Relaxed surfaces of KCu2Se2 (I4/mmm)

Miller indices refer to the conventional cell with roughly a = 3.9 Å, c = 13.5 Å. A slab's termination, or an adsorbate's site, needn't be the most stable one. Unless it was free, the lattice is the bulk crystal's, which may come from another functional.

A (103) slab (10 Cu, 5 K and 10 Se atoms), relaxed in r2SCAN+rVV10:
25
Lattice="3.8873 0 0 -1.9437 9.0415 0 0 0 28.9291" pbc="T T F"
Se 1.944 0.243 8.258
Cu 1.944 2.632 8.366
K 1.944 6.596 8.527
Se 0 3.883 8.589
Cu 0 1.332 9.205
Cu 1.944 0.163 10.708
Se 0 6.807 11.303
K 1.944 4.033 11.448
Se 0 1.256 11.717
Cu 1.944 7.944 12.248
Cu 0 6.675 13.725
Se 0 4.294 14.235
K 1.944 1.52 14.465
Se 1.944 7.788 14.694
Cu 1.944 5.407 15.204
Cu 0 4.138 16.681
Se 0 1.785 17.212
K 0 8.049 17.481
Se 1.944 5.275 17.626
Cu 1.944 2.877 18.221
Cu 0 1.709 19.724
Se 1.944 8.199 20.34
K 0 5.486 20.402
Cu 1.944 0.408 20.563
Se 1.944 2.798 20.671

A (001) slab (8 Cu, 4 K and 8 Se atoms), relaxed in r2SCAN+rVV10:
20
Lattice="5.4975 0 0 0 5.4975 0 0 0 29.3799" pbc="T T F"
K 0 0 8.218
Se 2.749 0 9.748
Se 0 2.749 9.748
Cu 1.373 1.373 11.233
Cu 4.124 1.373 11.233
Cu 1.373 4.124 11.233
Cu 4.124 4.124 11.233
Se 0 0 12.722
Se 2.749 2.749 12.708
K 2.749 0 14.69
K 0 2.749 14.69
Se 0 0 16.672
Se 2.749 2.749 16.658
Cu 1.375 1.375 18.147
Cu 4.122 1.375 18.147
Cu 1.375 4.122 18.147
Cu 4.122 4.122 18.147
Se 2.749 0 19.632
Se 0 2.749 19.632
K 2.749 2.749 21.162

A (102) slab (28 Cu, 14 K and 28 Se atoms), relaxed in r2SCAN+rVV10:
70
Lattice="7.7747 0 0 0 15.8567 0 0 0 27.418" pbc="T T F"
K 1.944 6.923 7.82
Cu 1.943 3.095 8.374
Cu 5.831 3.111 8.352
Se 0.005 4.36 8.384
Se 3.882 4.36 8.386
Se 1.943 0.729 8.724
Se 5.831 0.737 8.712
Cu 3.891 2.005 9.424
Cu 7.771 2.005 9.425
K 3.89 14.041 9.479
K 7.772 14.04 9.484
Cu 0.001 10.162 10.04
Cu 3.886 10.162 10.038
Se 1.944 11.423 9.981
Se 5.831 11.421 10.001
Se 0.007 7.816 10.387
Se 3.88 7.816 10.387
K 5.832 5.178 11.033
Cu 1.943 1.121 11.137
Cu 5.831 1.122 11.126
Cu 5.831 9.048 11.14
K 1.941 5.088 11.17
Cu 1.944 9.052 11.158
Se 3.89 2.386 11.908
Se 7.771 2.388 11.909
Se 1.943 14.739 12.149
Se 5.832 14.742 12.146
K 3.888 12.054 12.834
Cu 0.001 0.177 12.856
Cu 3.886 0.175 12.854
Cu 0.004 8.096 12.858
Cu 3.884 8.099 12.859
K 7.773 12.042 12.852
Se 1.94 9.365 13.619
Se 5.834 9.359 13.605
Se 3.891 5.843 13.799
Se 7.772 5.849 13.813
K 1.943 3.154 14.584
K 5.832 3.166 14.566
Cu 1.948 7.109 14.559
Cu 5.827 7.112 14.56
Cu 1.945 15.033 14.564
Cu 5.83 15.031 14.562
Se 3.888 0.469 15.269
Se 7.774 0.466 15.272
Se 1.941 12.822 15.51
Se 5.835 12.821 15.509
K 3.89 10.12 16.248
Cu 0 6.161 16.278
Cu 3.887 6.156 16.26
Cu 0 14.087 16.292
Cu 3.888 14.088 16.281
K -0.001 10.031 16.385
Se 1.951 7.392 17.031
Se 5.824 7.392 17.031
Se 0 3.787 17.418
Se 3.887 3.786 17.437
Cu 1.945 5.046 17.38
Cu 5.83 5.046 17.378
K 1.941 1.167 17.939
K 5.834 1.168 17.934
Cu 1.94 13.203 17.994
Cu 5.835 13.203 17.993
Se 0 14.471 18.706
Se 3.888 14.479 18.694
Se 1.949 10.848 19.033
Se 5.826 10.848 19.034
Cu 3.888 12.113 19.044
Cu 0 12.098 19.066
K 3.887 8.285 19.598

A (105) slab (24 Cu, 12 K and 24 Se atoms), relaxed in r2SCAN+rVV10:
60
Lattice="7.7747 0 0 -1.9437 11.9245 0 0 0 29.0757" pbc="T T F"
K -0.001 0.368 7.925
Se 1.964 2.822 8.214
Se 5.811 2.823 8.215
Cu 1.955 5.079 8.939
Cu 5.819 5.079 8.941
Cu 0 3.605 9.406
Cu 3.887 3.589 9.432
Se 0.001 6.218 9.466
Se 3.887 6.237 9.488
K 1.942 8.814 10.099
K 5.834 8.751 10.213
Se -0.001 11.459 10.43
Se 3.888 11.458 10.43
Cu 1.945 2.021 10.527
Cu 5.829 2.02 10.528
Cu 3.888 0.387 11.643
Cu 0 0.393 11.65
Se 0 2.814 11.791
Se 3.887 2.804 11.799
K 1.943 5.578 12.287
K 5.831 5.564 12.298
Se 0.006 8.306 12.789
Se 3.881 8.306 12.788
Cu 0 10.76 12.784
Cu 3.888 10.76 12.784
Cu 1.944 9.192 13.967
Cu 5.831 9.185 13.963
Se 1.944 11.616 13.999
Se 5.831 11.614 14.002
K 1.94 2.423 14.536
K 5.835 2.418 14.539
Se 3.887 5.149 15.077
Se 0 5.151 15.074
Cu 0 7.58 15.112
Cu 3.887 7.573 15.108
Cu 1.943 6.005 16.292
Cu 5.831 6.005 16.292
Se 1.95 8.459 16.288
Se 5.825 8.459 16.287
K 0 11.2 16.777
K 3.888 11.187 16.788
Se 0 2.026 17.285
Se 3.888 2.036 17.276
Cu 0 4.447 17.425
Cu 3.887 4.453 17.433
Cu 1.945 2.82 18.548
Cu 5.83 2.819 18.548
Se 1.943 5.307 18.645
Se 5.832 5.306 18.645
K -0.003 8.013 18.862
K 3.889 7.951 18.976
Cu 3.887 1.252 19.644
Se 1.944 10.528 19.587
Se 5.83 10.547 19.609
Cu 0 1.235 19.669
Cu 0.012 11.685 20.135
Cu 3.876 11.686 20.137
Se 1.964 2.017 20.861
Se 5.811 2.018 20.861
K 0.001 4.472 21.151
